Relaxed structures from a DFT study of Ni substituting for Si at the metastable form of the coincidence interface of Si-terminated NiSi2(111) with N-terminated TiN(111)

They can include metastable forms and reference structures, such as a clean host or a free molecule. Learned potentials proposed many of the starting structures, and made any amorphous part.

A periodic cell (N48Ni37Si71Ti36), relaxed in r2SCAN with the first 45 atoms held:
192
Lattice="9.52 3.2978 0 -7.616 6.5957 0 -0.0978 -0.2688 24.8727" pbc="T T T"
Ti 0.23 1.734 19.207
Ti 2.212 3.739 19.192
Ti -0.53 4.455 19.18
Ti 3.134 1.023 19.334
Ti -2.58 2.3 19.33
Ti -3.425 4.989 19.309
Ti -6.394 5.539 19.324
Ti 4.136 5.991 19.331
Ti 1.374 6.605 19.339
Ti 7.956 2.834 19.395
Ti 5.018 3.283 19.395
Ti -1.523 7.114 19.366
N 4.733 1.567 20.428
N 1.815 2.122 20.371
N -0.968 2.896 20.363
N 6.617 3.94 20.432
N 1.079 4.915 20.362
N 0.097 7.712 20.428
N 0.018 0.171 20.532
N 3.673 4.339 20.528
N -1.768 5.422 20.497
N -3.869 3.402 20.581
N -4.79 5.954 20.581
N 2.978 7.175 20.591
Si -5.063 4.414 21.464
Si 0.92 1.249 21.676
Si -1.271 4.122 21.666
Si 2.285 4.577 21.665
Si 6.45 4.294 22.107
Si 0.495 7.688 22.103
Si -3.096 7.839 22.106
Ni -3.22 3.271 22.644
Ni -4.995 6.576 22.648
Ni 2.54 6.683 22.647
Ni 0.652 3.313 22.863
Ni 8.339 3.252 22.881
Ni 4.474 3.402 22.885
Ni -1.339 6.583 22.905
Si -1.232 2.18 23.397
Si 2.574 2.246 23.407
Si 0.606 5.511 23.41
Si 6.363 2.216 23.459
Si -3.17 5.428 23.485
Si 4.391 5.565 23.486
Si 2.633 8.836 23.491
Si -3.121 3.58 0.078
Si -4.951 6.865 0.084
Si 2.642 6.924 0.082
Si 0.729 3.599 0.205
Si 4.51 3.635 0.218
Si 8.405 3.599 0.214
Si -1.198 6.845 0.235
Ni -1.227 2.513 0.923
Ni 2.646 2.452 0.938
Ni 6.453 2.504 0.927
Ni -3.106 5.751 0.992
Ni 0.762 5.827 0.953
Ni 4.51 5.821 0.984
Ni 2.68 9.087 0.99
Si 0.708 1.412 1.674
Si -1.162 4.699 1.702
Si 2.626 4.678 1.708
Si 6.417 4.706 1.717
Si -3.066 7.976 1.702
Si 0.746 8.009 1.727
Si -4.986 4.68 1.768
Si -1.221 2.516 3.256
Si 2.627 2.489 3.265
Si 6.442 2.514 3.274
Si -3.109 5.782 3.299
Si 0.723 5.82 3.286
Si 4.508 5.801 3.295
Si 2.631 9.087 3.296
Ni 0.678 1.424 3.977
Ni -1.182 4.715 4.03
Ni 2.606 4.678 4.043
Ni -3.06 8 4.028
Ni -5.006 4.67 4.1
Ni 6.411 4.708 4.063
Ni 0.719 8.018 4.076
Si -5.015 6.914 4.722
Si 0.697 3.596 4.838
Si 4.512 3.594 4.844
Si 8.323 3.624 4.849
Si -3.083 3.61 4.86
Si -1.176 6.904 4.861
Si 2.603 6.877 4.87
Si 0.68 1.421 6.341
Si -5.028 4.68 6.429
Si -1.199 4.716 6.399
Si 2.591 4.665 6.419
Si 6.402 4.713 6.419
Si -3.083 8.008 6.385
Si 0.71 8.024 6.448
Ni -5.02 6.917 6.909
Ni 0.683 3.587 7.137
Ni 4.495 3.589 7.148
Ni -3.081 3.624 7.167
Ni 8.313 3.647 7.162
Ni -1.181 6.89 7.181
Ni 2.577 6.867 7.169
Si 6.407 2.515 7.949
Si 4.513 5.787 7.93
Si -3.199 5.879 7.938
Si 2.583 2.401 8.043
Si 0.689 5.751 8.037
Si -6.848 5.863 7.996
Si -1.194 2.512 8.074
Ni -5.081 6.889 9.278
Si 0.653 3.565 9.531
Si 8.25 3.63 9.598
Si -3.002 3.731 9.566
Si 4.562 3.66 9.621
Si 2.52 6.665 9.575
Si -1.182 6.906 9.605
Ni 0.686 1.349 10.159
Ni 6.416 2.47 10.177
Ni 4.624 5.881 10.171
Ni -3.1 5.973 10.175
Ni 2.349 8.835 10.231
Ni 2.67 2.692 10.306
Ni 0.577 5.683 10.322
Ni -1.331 2.587 10.417
Si -5.034 4.868 10.371
Si 4.493 1.519 11.215
Si 6.488 4.456 11.327
Si -1.454 4.951 11.311
Si 0.467 7.838 11.278
Si 0.292 1.682 12.242
Si 2.25 3.868 12.192
Si -6.286 5.54 12.308
Si 4.22 6.101 12.285
N 4.706 1.639 12.993
N -1.822 5.373 13.007
N 0.134 7.734 13.027
N 0.165 0.081 13.103
N 1.816 2.301 13.093
N 6.633 3.946 13.056
N 3.701 4.529 13.058
N 1.094 4.875 13.129
N 3.008 7.216 13.092
N -0.843 2.639 13.19
N -4.867 6.035 13.229
N -3.918 3.253 13.25
Ti 6.349 2.169 14.138
Ti -0.263 6.04 14.12
Ti -3.158 6.559 14.107
Ti -2.232 3.783 14.179
Ti -1.347 1.066 14.327
Ti 3.547 2.707 14.322
Ti 0.607 3.353 14.404
Ti 5.411 4.88 14.368
Ti 2.515 5.556 14.44
Ti 1.555 8.27 14.369
Ti 1.656 0.616 14.474
Ti -5.016 4.429 14.49
N -1.56 7.139 15.428
N 7.912 2.746 15.546
N 5.092 3.257 15.544
N -0.644 4.429 15.509
N -3.428 4.954 15.535
N 3.254 1.09 15.553
N 0.31 1.657 15.597
N -2.548 2.187 15.552
N 2.255 3.853 15.572
N -6.347 5.526 15.624
N 4.127 6.043 15.631
N 1.255 6.637 15.556
Ti -1.897 5.506 16.719
Ti 0.012 0.005 16.834
Ti 4.777 1.637 16.785
Ti 1.935 2.211 16.81
Ti -0.955 2.743 16.782
Ti -3.809 3.286 16.825
Ti 6.652 3.832 16.824
Ti 3.827 4.414 16.831
Ti 0.964 4.988 16.781
Ti -4.713 6.057 16.82
Ti 0.029 7.714 16.791
Ti 2.869 7.188 16.857
N 1.585 0.551 18.035
N -1.323 1.118 18.05
N 3.535 2.7 18.047
N 0.637 3.315 17.962
N -2.214 3.888 18.009
N 2.566 5.504 18.035
N -0.282 6.101 18.029
N 6.356 2.199 18.109
N -5.059 4.413 18.078
N 5.396 4.931 18.084
N -3.125 6.6 18.061
N 1.576 8.276 18.085

A periodic cell (N48Ni37Si71Ti36), relaxed in r2SCAN with the first 45 atoms held:
192
Lattice="9.52 3.2978 0 -7.616 6.5957 0 -0.0978 -0.2688 24.8727" pbc="T T T"
Ti 0.23 1.734 19.207
Ti 2.212 3.739 19.192
Ti -0.53 4.455 19.18
Ti 3.134 1.023 19.334
Ti -2.58 2.3 19.33
Ti -3.425 4.989 19.309
Ti -6.394 5.539 19.324
Ti 4.136 5.991 19.331
Ti 1.374 6.605 19.339
Ti 7.956 2.834 19.395
Ti 5.018 3.283 19.395
Ti -1.523 7.114 19.366
N 4.733 1.567 20.428
N 1.815 2.122 20.371
N -0.968 2.896 20.363
N 6.617 3.94 20.432
N 1.079 4.915 20.362
N 0.097 7.712 20.428
N 0.018 0.171 20.532
N 3.673 4.339 20.528
N -1.768 5.422 20.497
N -3.869 3.402 20.581
N -4.79 5.954 20.581
N 2.978 7.175 20.591
Si -5.063 4.414 21.464
Si 0.92 1.249 21.676
Si -1.271 4.122 21.666
Si 2.285 4.577 21.665
Si 6.45 4.294 22.107
Si 0.495 7.688 22.103
Si -3.096 7.839 22.106
Ni -3.22 3.271 22.644
Ni -4.995 6.576 22.648
Ni 2.54 6.683 22.647
Ni 0.652 3.313 22.863
Ni 8.339 3.252 22.881
Ni 4.474 3.402 22.885
Ni -1.339 6.583 22.905
Si -1.232 2.18 23.397
Si 2.574 2.246 23.407
Si 0.606 5.511 23.41
Si 6.363 2.216 23.459
Si -3.17 5.428 23.485
Si 4.391 5.565 23.486
Si 2.633 8.836 23.491
Si -3.098 3.575 0.078
Si -4.935 6.854 0.078
Si 2.656 6.925 0.082
Si 0.75 3.59 0.202
Si 4.521 3.637 0.218
Si 8.418 3.593 0.216
Si -1.18 6.845 0.231
Ni 2.663 2.433 0.928
Ni -1.195 2.506 0.929
Ni 6.453 2.5 0.926
Ni 0.777 5.822 0.938
Ni -3.078 5.747 0.98
Ni 4.53 5.832 0.987
Ni 2.698 9.085 0.991
Si 0.733 1.401 1.696
Si -1.142 4.693 1.696
Si 2.644 4.663 1.672
Si 6.442 4.705 1.704
Si -3.056 7.962 1.711
Si 0.758 8.008 1.705
Si -4.959 4.695 1.768
Si -1.172 2.503 3.263
Si 2.651 2.46 3.257
Si 6.448 2.51 3.269
Si -3.066 5.781 3.288
Si 0.749 5.812 3.262
Si 4.548 5.811 3.291
Si 2.667 9.089 3.298
Ni 0.723 1.402 4.024
Ni -1.142 4.707 4.024
Ni 2.637 4.652 3.975
Ni 6.455 4.708 4.035
Ni 0.729 8.021 4.034
Ni -4.948 4.704 4.102
Ni -3.055 7.975 4.051
Si 2.637 6.868 4.739
Si 0.74 3.587 4.831
Si 4.554 3.598 4.796
Si -4.986 6.909 4.848
Si -1.144 6.895 4.845
Si -3.038 3.603 4.85
Si 8.349 3.613 4.857
Si 2.634 4.666 6.338
Si 0.727 1.399 6.407
Si -4.949 4.706 6.429
Si -1.124 4.717 6.394
Si 6.458 4.72 6.401
Si -3.046 7.999 6.398
Si 0.742 8.009 6.399
Ni 2.652 6.856 6.935
Ni 0.732 3.598 7.127
Ni 4.567 3.608 7.071
Ni -4.981 6.932 7.148
Ni -3.015 3.611 7.151
Ni 8.352 3.624 7.167
Ni -1.125 6.889 7.163
Si 6.452 2.51 7.936
Si -3.06 5.832 7.887
Si 2.667 2.575 7.96
Si 4.502 5.811 7.981
Si 2.642 8.968 7.975
Si -1.127 2.49 8.079
Si 0.831 5.812 8.065
Ni 2.673 6.715 9.293
Si 0.663 3.62 9.536
Si 4.594 3.616 9.505
Si -2.985 3.747 9.504
Si -5.071 7.111 9.549
Si 8.256 3.616 9.64
Si -1.276 6.893 9.586
Ni -3.271 5.94 10.116
Ni 0.642 1.399 10.204
Ni 6.421 2.444 10.17
Ni 2.679 2.775 10.23
Ni 4.853 5.704 10.24
Ni 2.381 8.876 10.238
Si -5.128 4.601 10.343
Ni 0.488 5.736 10.316
Ni -1.355 2.625 10.431
Si 4.52 1.565 11.209
Si -1.51 4.972 11.296
Si 0.487 7.838 11.268
Si 6.483 4.393 11.357
Si 2.244 3.848 12.191
Si 0.257 1.695 12.275
Si -6.297 5.548 12.293
Si 4.234 6.098 12.284
N 4.697 1.637 12.99
N -1.843 5.381 12.999
N 0.124 7.737 13.02
N 0.147 0.087 13.128
N 1.797 2.302 13.111
N 6.638 3.934 13.084
N 3.696 4.527 13.063
N 1.086 4.871 13.119
N 3.008 7.215 13.089
N -0.866 2.648 13.227
N -4.88 6.04 13.217
N -3.92 3.254 13.268
Ti 6.341 2.164 14.146
Ti -0.268 6.043 14.104
Ti -3.173 6.564 14.102
Ti -2.238 3.786 14.185
Ti 3.54 2.711 14.328
Ti -1.349 1.063 14.352
Ti 0.603 3.356 14.419
Ti 5.403 4.883 14.379
Ti 2.509 5.56 14.431
Ti 1.549 8.271 14.365
Ti 1.647 0.616 14.476
Ti -5.027 4.433 14.49
N -1.564 7.139 15.426
N 5.087 3.257 15.548
N -0.65 4.435 15.511
N -3.435 4.957 15.536
N 3.248 1.091 15.553
N 0.305 1.659 15.606
N -2.555 2.19 15.564
N 7.907 2.743 15.554
N 2.252 3.857 15.575
N -6.354 5.527 15.626
N 4.12 6.045 15.632
N 1.249 6.637 15.551
Ti -1.902 5.51 16.72
Ti 0.01 0.005 16.839
Ti 4.773 1.636 16.786
Ti 1.932 2.211 16.812
Ti -0.963 2.747 16.791
Ti -3.816 3.289 16.83
Ti 6.644 3.831 16.831
Ti 3.821 4.414 16.832
Ti 0.959 4.992 16.78
Ti -4.717 6.058 16.821
Ti 0.027 7.713 16.794
Ti 2.864 7.188 16.856
N 1.583 0.551 18.037
N 3.533 2.7 18.049
N 0.636 3.317 17.962
N -2.218 3.89 18.011
N 2.564 5.505 18.035
N -0.285 6.1 18.029
N -1.325 1.118 18.052
N 6.354 2.198 18.111
N -5.064 4.415 18.079
N 5.392 4.932 18.086
N -3.13 6.601 18.062
N 1.574 8.276 18.087

A periodic cell (N48Ni37Si71Ti36), relaxed in r2SCAN with the first 45 atoms held:
192
Lattice="9.52 3.2978 0 -7.616 6.5957 0 -0.0978 -0.2688 24.8727" pbc="T T T"
Ti 0.23 1.734 19.207
Ti 2.212 3.739 19.192
Ti -0.53 4.455 19.18
Ti 3.134 1.023 19.334
Ti -2.58 2.3 19.33
Ti -3.425 4.989 19.309
Ti -6.394 5.539 19.324
Ti 4.136 5.991 19.331
Ti 1.374 6.605 19.339
Ti 7.956 2.834 19.395
Ti 5.018 3.283 19.395
Ti -1.523 7.114 19.366
N 4.733 1.567 20.428
N 1.815 2.122 20.371
N -0.968 2.896 20.363
N 6.617 3.94 20.432
N 1.079 4.915 20.362
N 0.097 7.712 20.428
N 0.018 0.171 20.532
N 3.673 4.339 20.528
N -1.768 5.422 20.497
N -3.869 3.402 20.581
N -4.79 5.954 20.581
N 2.978 7.175 20.591
Si -5.063 4.414 21.464
Si 0.92 1.249 21.676
Si -1.271 4.122 21.666
Si 2.285 4.577 21.665
Si 6.45 4.294 22.107
Si 0.495 7.688 22.103
Si -3.096 7.839 22.106
Ni -3.22 3.271 22.644
Ni -4.995 6.576 22.648
Ni 2.54 6.683 22.647
Ni 0.652 3.313 22.863
Ni 8.339 3.252 22.881
Ni 4.474 3.402 22.885
Ni -1.339 6.583 22.905
Si -1.232 2.18 23.397
Si 2.574 2.246 23.407
Si 0.606 5.511 23.41
Si 6.363 2.216 23.459
Si -3.17 5.428 23.485
Si 4.391 5.565 23.486
Si 2.633 8.836 23.491
Si -3.125 3.579 0.081
Si -4.958 6.862 0.083
Si 2.633 6.927 0.082
Si 0.722 3.598 0.204
Si 4.498 3.638 0.22
Si 8.392 3.598 0.216
Si -1.209 6.845 0.235
Ni 2.634 2.446 0.935
Ni -1.227 2.51 0.927
Ni 6.434 2.501 0.929
Ni 0.751 5.827 0.947
Ni -3.115 5.748 0.993
Ni 4.5 5.83 0.988
Ni 2.669 9.091 0.991
Si 0.701 1.409 1.691
Si -1.173 4.697 1.699
Si 2.614 4.674 1.694
Si 6.409 4.708 1.706
Si -3.084 7.971 1.706
Si 0.733 8.01 1.72
Si -5 4.691 1.775
Si -1.229 2.512 3.259
Si 2.605 2.482 3.263
Si 6.414 2.512 3.274
Si -3.129 5.784 3.3
Si 0.704 5.82 3.276
Si 4.491 5.815 3.296
Si 2.614 9.094 3.297
Ni 0.667 1.416 4.013
Ni -1.2 4.712 4.03
Ni 2.587 4.674 4.019
Ni 6.397 4.711 4.041
Ni -3.097 7.993 4.041
Ni -5.026 4.694 4.117
Ni 0.696 8.019 4.067
Si -3.105 3.607 4.846
Si 0.681 3.598 4.837
Si 4.5 3.603 4.819
Si 8.294 3.624 4.849
Si -5.038 6.919 4.795
Si -1.202 6.901 4.842
Si 2.581 6.873 4.845
Si 0.639 1.423 6.38
Si -5.055 4.695 6.434
Si -1.217 4.712 6.393
Si 2.567 4.686 6.381
Si 6.385 4.727 6.401
Si -3.116 8.018 6.387
Si 0.669 8.014 6.424
Ni -3.117 3.629 7.149
Ni 0.656 3.604 7.141
Ni 4.49 3.619 7.11
Ni -5.063 6.937 7.063
Ni 2.556 6.852 7.142
Ni 8.265 3.64 7.164
Ni -1.213 6.9 7.155
Si -3.153 5.845 7.893
Si 2.545 9.071 7.914
Si 6.372 2.52 7.973
Si 2.588 2.571 7.98
Si 0.654 5.768 8.032
Si 4.487 5.795 7.966
Si -1.23 2.515 8.09
Si -5.17 7.02 9.345
Si -3.124 3.742 9.539
Si 0.613 3.591 9.579
Si 4.522 3.649 9.593
Si 2.481 6.726 9.6
Si -1.278 6.917 9.596
Si 8.211 3.621 9.654
Ni -3.247 5.966 10.109
Ni 2.434 8.907 10.124
Ni 0.595 1.402 10.214
Ni 6.36 2.466 10.207
Ni 4.579 5.832 10.226
Ni 2.654 2.656 10.264
Ni 0.509 5.735 10.294
Ni -1.433 2.622 10.409
Si -5.112 4.761 10.686
Si 4.512 1.557 11.326
Si -1.516 4.966 11.3
Si 0.471 7.871 11.26
Si 6.443 4.447 11.367
Ni -5.077 6.824 11.571
Si 2.239 3.821 12.2
Si 0.228 1.621 12.288
Si 4.158 6.079 12.344
N -1.813 5.393 13.008
N 0.123 7.736 13.006
N 4.753 1.688 13.085
N 1.815 2.289 13.117
N 6.624 3.948 13.09
N 3.701 4.467 13.081
N 1.089 4.845 13.135
N 0.036 0.144 13.214
N -0.863 2.666 13.219
N -3.919 3.234 13.241
N 2.982 7.075 13.201
N -4.746 6.072 13.276
Ti -0.219 6.031 14.113
Ti 1.69 8.298 14.148
Ti 6.396 2.179 14.171
Ti -2.243 3.789 14.178
Ti -3.092 6.566 14.152
Ti 1.674 0.551 14.346
Ti -1.348 1.078 14.364
Ti 3.542 2.708 14.364
Ti 0.595 3.328 14.428
Ti -5.031 4.483 14.386
Ti 5.401 4.885 14.393
Ti 2.52 5.53 14.455
N 7.942 2.736 15.529
N -0.64 4.431 15.515
N -3.433 4.952 15.535
N 1.27 6.648 15.525
N -1.535 7.145 15.458
N 3.237 1.095 15.572
N 0.319 1.656 15.614
N -2.557 2.203 15.573
N 5.101 3.257 15.568
N 2.254 3.833 15.599
N -6.343 5.522 15.578
N 4.133 6.045 15.64
Ti -1.884 5.517 16.732
Ti 0.009 -0.001 16.807
Ti 4.791 1.638 16.809
Ti 1.925 2.206 16.82
Ti -0.973 2.758 16.803
Ti -3.814 3.293 16.829
Ti 0.966 4.971 16.793
Ti -4.715 6.056 16.806
Ti 2.865 7.183 16.829
Ti 0.045 7.711 16.784
Ti 6.641 3.851 16.851
Ti 3.825 4.396 16.855
N 1.584 0.54 18.029
N -1.317 1.116 18.049
N 0.634 3.307 17.968
N -2.223 3.894 18.014
N 2.566 5.507 18.034
N -0.275 6.103 18.028
N 6.365 2.2 18.108
N 3.531 2.69 18.053
N -5.067 4.417 18.073
N 5.392 4.94 18.09
N -3.127 6.598 18.062
N 1.589 8.276 18.079

A slab (N48Ni37Si71Ti36), relaxed in r2SCAN with the first 45 atoms held:
192
Lattice="9.52 3.2978 0 -7.616 6.5957 0 0 0 37.06" pbc="T T F"
Ti 0.23 1.734 12.432
Ti 2.212 3.739 12.417
Ti -0.53 4.455 12.404
Ti -3.425 4.989 12.533
Ti -6.394 5.539 12.548
Ti -2.58 2.3 12.554
Ti 7.956 2.834 12.62
Ti 5.018 3.283 12.619
Ti 4.136 5.991 12.556
Ti 1.374 6.605 12.563
Ti -1.523 7.114 12.591
Ti -4.482 7.619 12.559
N 1.815 2.122 13.595
N -0.968 2.896 13.588
N 1.079 4.915 13.586
N 6.617 3.94 13.657
N -1.768 5.422 13.721
N 0.097 7.712 13.653
N -2.883 8.163 13.653
N 0.018 0.171 13.757
N -3.869 3.402 13.806
N 3.673 4.339 13.753
N -4.79 5.954 13.805
N 2.978 7.175 13.816
Si -5.063 4.414 14.689
Si 0.92 1.249 14.901
Si -1.271 4.122 14.89
Si 2.285 4.577 14.89
Si 6.45 4.294 15.331
Si 0.495 7.688 15.328
Si -3.096 7.839 15.33
Ni -3.22 3.271 15.869
Ni -4.995 6.576 15.873
Ni 2.54 6.683 15.871
Ni 0.652 3.313 16.087
Ni 8.339 3.252 16.106
Ni 4.474 3.402 16.109
Ni -1.339 6.583 16.13
Si -1.232 2.18 16.622
Si 2.574 2.246 16.631
Si 0.606 5.511 16.635
Si 6.363 2.216 16.683
Si -3.17 5.428 16.709
Si 4.391 5.565 16.71
Si 2.633 8.836 16.715
N 0.004 0.007 6.516
N 4.776 1.659 6.526
N 1.918 2.204 6.501
N -0.951 2.757 6.5
N -3.806 3.308 6.519
N 6.666 3.854 6.528
N 3.822 4.407 6.516
N 0.963 4.966 6.5
N -1.897 5.514 6.512
N -4.75 6.053 6.518
N 2.866 7.162 6.52
N 0.007 7.715 6.527
Ti 1.592 0.561 7.322
Ti -1.262 1.108 7.33
Ti 3.501 2.761 7.33
Ti 0.643 3.31 7.297
Ti -2.212 3.861 7.318
Ti -5.069 4.409 7.335
Ti 5.408 4.957 7.342
Ti 2.549 5.506 7.322
Ti -0.311 6.06 7.326
Ti -3.167 6.612 7.337
Ti 1.592 8.252 7.342
Ti 6.355 2.21 7.362
N 0.315 1.654 8.839
N 2.24 3.851 8.838
N -0.625 4.42 8.835
N -2.549 2.211 8.867
N 7.932 2.768 8.886
N 5.084 3.298 8.885
N -3.481 4.96 8.879
N -6.343 5.509 8.883
N 4.133 6.053 8.883
N 1.289 6.622 8.866
N -1.567 7.162 8.881
N -4.426 7.69 8.865
Ti 0.003 0.01 10.014
Ti 1.914 2.192 9.978
Ti -0.96 2.765 9.973
Ti -3.813 3.312 10.035
Ti 3.82 4.407 10.013
Ti 0.976 4.97 9.973
Ti -1.896 5.513 9.998
Ti -4.751 6.046 10.036
Ti 2.873 7.166 10.043
Ti 6.653 3.863 10.066
Ti 0.024 7.722 10.061
Ti -2.845 8.24 10.06
N 1.58 0.55 11.249
N 0.642 3.307 11.178
N -2.216 3.877 11.238
N 2.562 5.499 11.249
N 6.355 2.213 11.346
N 3.509 2.708 11.268
N -5.07 4.408 11.297
N 8.212 4.426 11.269
N 5.385 4.945 11.3
N -0.27 6.092 11.259
N -3.146 6.6 11.29
N 1.592 8.277 11.301
Si -3.195 3.292 18.178
Si -5.026 6.58 18.177
Si 2.566 6.647 18.179
Si 0.649 3.309 18.299
Si 8.321 3.305 18.313
Si 4.424 3.359 18.317
Si -1.276 6.557 18.333
Ni -1.292 2.21 19.02
Ni 2.558 2.169 19.027
Ni 6.355 2.214 19.018
Ni 0.691 5.534 19.031
Ni -3.182 5.458 19.082
Ni 4.432 5.55 19.091
Ni 2.607 8.811 19.075
Si 0.643 1.117 19.799
Si -1.237 4.402 19.773
Si 2.553 4.39 19.802
Si 6.341 4.418 19.805
Si -3.163 7.681 19.794
Si 0.671 7.722 19.783
Si -5.065 4.41 19.878
Si -1.265 2.199 21.353
Si 2.56 2.191 21.359
Si 6.352 2.209 21.361
Si -3.173 5.48 21.389
Si 0.674 5.516 21.357
Si 4.453 5.527 21.401
Si 2.582 8.801 21.381
Ni 0.647 1.11 22.141
Ni -1.229 4.398 22.083
Ni 2.563 4.385 22.139
Ni 6.355 4.408 22.144
Ni -3.168 7.685 22.12
Ni 0.659 7.722 22.096
Ni -5.071 4.411 22.228
Si -3.137 3.318 22.922
Si 0.648 3.306 22.919
Si 4.465 3.28 22.931
Si 8.263 3.3 22.917
Si -1.241 6.601 22.862
Si 2.53 6.595 22.936
Si -5.061 6.616 22.978
Si -1.24 4.415 24.441
Si 0.646 7.705 24.447
Si 0.666 1.096 24.493
Si 2.555 4.378 24.497
Si 6.367 4.398 24.486
Si -3.156 7.678 24.483
Si -5.067 4.427 24.553
Ni -1.239 6.594 25.088
Ni -3.139 3.35 25.216
Ni 0.649 3.296 25.225
Ni 4.5 3.263 25.238
Ni 8.271 3.298 25.218
Ni 2.499 6.573 25.238
Ni -5.061 6.614 25.324
Si 4.462 5.5 25.916
Si -1.291 2.232 26.02
Si 2.594 2.21 26.089
Si 2.552 8.77 26.059
Si 0.535 5.532 26.195
Si -3.068 5.602 26.169
Si -1.225 8.676 26.187
Si 0.611 3.165 27.489
Si 8.354 3.416 27.483
Si 4.522 3.337 27.615
Si -3.237 3.394 27.575
Si 2.502 6.525 27.611
Ni -1.23 6.627 27.558
Si -5.223 6.678 27.816
Ni 4.449 5.528 28.095
Ni -1.428 2.354 28.306
Ni 2.447 8.652 28.337
Ni 2.665 2.315 28.38
Ni -3.339 5.523 28.436
Ni 6.469 2.429 28.487
Ni 0.752 5.27 28.514
Ni 0.558 1.146 28.811
Si -1.358 4.592 28.916
Si 0.501 7.5 28.901
Si -2.977 7.696 28.871
Si 4.388 7.61 29.173
Si 2.772 4.481 29.304
Si 6.247 4.593 29.279
Si 0.729 3.172 29.926
Si 8.381 3.269 29.912
Si 4.471 5.613 30.573
